Relaxed point defects in Tm4Mg13Nd3 (P4mm)

Each is one defect in a periodic cell, named by the atoms that it adds and removes. Nearby atoms may have rearranged, and its site needn't be the most stable one. Unless it was free, the lattice is the bulk crystal's, which may come from another functional.

One interstitial H atom (HMg13Nd3Tm4, net moment 1.3 μB), relaxed in r2SCAN with the lattice free:
21
Lattice="5.1377 -0.0134 0.002 -0.0134 5.1377 0.002 0.0076 0.0076 19.7534" pbc="T T T"
Tm 5.123 5.122 0.033
Tm 2.568 2.567 0.111
Mg 5.124 2.554 2.129
Mg 2.555 5.123 2.129
Mg 2.56 2.559 4.052
Nd 5.12 5.119 4.095
Mg 5.127 2.549 5.937
Mg 2.55 5.126 5.937
Nd 2.556 2.556 7.843
Mg 5.119 5.118 7.806
Mg 5.125 2.549 9.685
Mg 2.55 5.124 9.685
Nd 5.118 5.117 11.507
Mg 2.557 2.556 11.584
Mg 2.56 0.001 13.626
Mg 0.002 2.559 13.626
Mg 5.118 5.118 15.336
Mg 2.574 2.573 15.397
Tm 5.135 2.563 17.551
Tm 2.564 5.134 17.551
H 3.844 3.844 18.67
